Relaxed structures from a DFT study of the aqueous cleavage of the Si-C bond of Si(OH)3-CH2OH (a cluster model of a low-k film, as made or after a plasma) by water; 3 further explicit waters

They can include metastable forms and fragments. Learned potentials proposed many of the starting structures.

The reactants' complex (1 C, 14 H, 8 O and 1 Si atoms, singlet), relaxed in B3LYP-D4 in a continuum of water:
24
pbc="F F F"
O -0.437 -1.795 -1.032
Si -1.506 -0.554 -1.055
O -2.915 -1.083 -1.717
O -0.942 0.704 -1.935
C -2.041 -0.042 0.671
O -0.939 0.463 1.456
O 1.47 -0.802 1.989
O 2.165 -1.183 -0.589
O 0.739 2.576 0.731
O 1.632 1.366 -1.574
H 0.534 -1.618 -0.945
H -2.912 -1.41 -2.629
H 0.021 0.959 -1.861
H -2.823 0.733 0.588
H -2.495 -0.91 1.181
H -1.271 0.719 2.331
H 1.307 -1.627 2.469
H 0.575 -0.425 1.816
H 2.046 -1.103 0.395
H 2.889 -1.812 -0.732
H 0.118 1.855 0.982
H 1.359 2.64 1.474
H 1.452 1.856 -0.735
H 1.974 0.494 -1.278

The products' complex (1 C, 14 H, 8 O and 1 Si atoms, singlet), relaxed in B3LYP-D4 in a continuum of water:
24
pbc="F F F"
O 3.538 0.084 1.262
Si 2.019 -0.152 0.694
O 2.03 0.569 -0.761
O 1.684 -1.77 0.566
C -1.277 2.516 0.11
O -1.386 1.304 0.857
O -1.967 -0.775 -0.79
O 0.933 0.436 1.745
O -0.871 -2.804 0.606
O 0.032 0.071 -2.459
H 3.755 -0.238 2.15
H 1.28 0.398 -1.396
H 2.244 -2.308 -0.015
H -0.943 3.307 0.796
H -0.541 2.418 -0.706
H -1.692 0.581 0.257
H -2.252 2.804 -0.318
H -2.858 -0.99 -1.105
H 0.043 0.763 1.417
H 0.055 -2.469 0.652
H -0.739 -0.233 -1.921
H -1.175 -2.834 1.526
H -1.647 -1.569 -0.282
H -0.265 0.891 -2.884

An intermediate (1 C, 14 H, 8 O and 1 Si atoms, singlet), relaxed in B3LYP-D4 in a continuum of water:
24
pbc="F F F"
O -0.733 0.766 -1.471
Si -0.133 1.505 -0.087
O 1.334 2.136 -0.703
O -0.893 2.927 0.341
C 0.72 0.411 1.197
O 2.109 0.15 0.903
O -1.868 0.727 0.826
O -0.454 -2.049 -1.441
O -2.277 -1.887 0.557
O 2.139 -2.222 -0.454
H -0.219 0.969 -2.268
H 1.318 2.731 -1.466
H -0.369 3.72 0.153
H 0.635 0.891 2.19
H 0.216 -0.563 1.277
H 2.411 0.853 0.299
H -2.679 1.192 0.571
H -2.055 -0.255 0.73
H -0.546 -1.076 -1.54
H 0.462 -2.169 -1.092
H -1.592 -2.091 -0.135
H -1.989 -2.362 1.352
H 2.261 -2.925 0.201
H 2.201 -1.378 0.06

An intermediate (1 C, 14 H, 8 O and 1 Si atoms, singlet), relaxed in B3LYP-D4 in a continuum of water:
24
pbc="F F F"
O -0.895 1.327 -0.83
Si 0.251 1.378 0.458
O 1.458 2 -0.715
O 0.468 2.783 1.38
C 1.254 -0.219 0.743
O 2.168 -0.509 -0.343
O -1.003 0.754 1.58
O -1.597 -1.082 -1.388
O -2.157 -1.563 1.049
O 0.701 -2.034 -1.996
H -0.538 1.738 -1.633
H 2.065 2.649 -0.335
H -0.019 2.781 2.216
H 1.823 -0.134 1.689
H 0.591 -1.09 0.856
H 2.286 0.358 -0.79
H -1.735 1.365 1.75
H -1.708 -0.709 1.341
H -1.854 -1.414 -0.444
H -1.369 -0.091 -1.233
H -0.7 -1.528 -1.64
H -1.643 -2.281 1.451
H 1.324 -1.513 -1.415
H 0.827 -2.964 -1.749
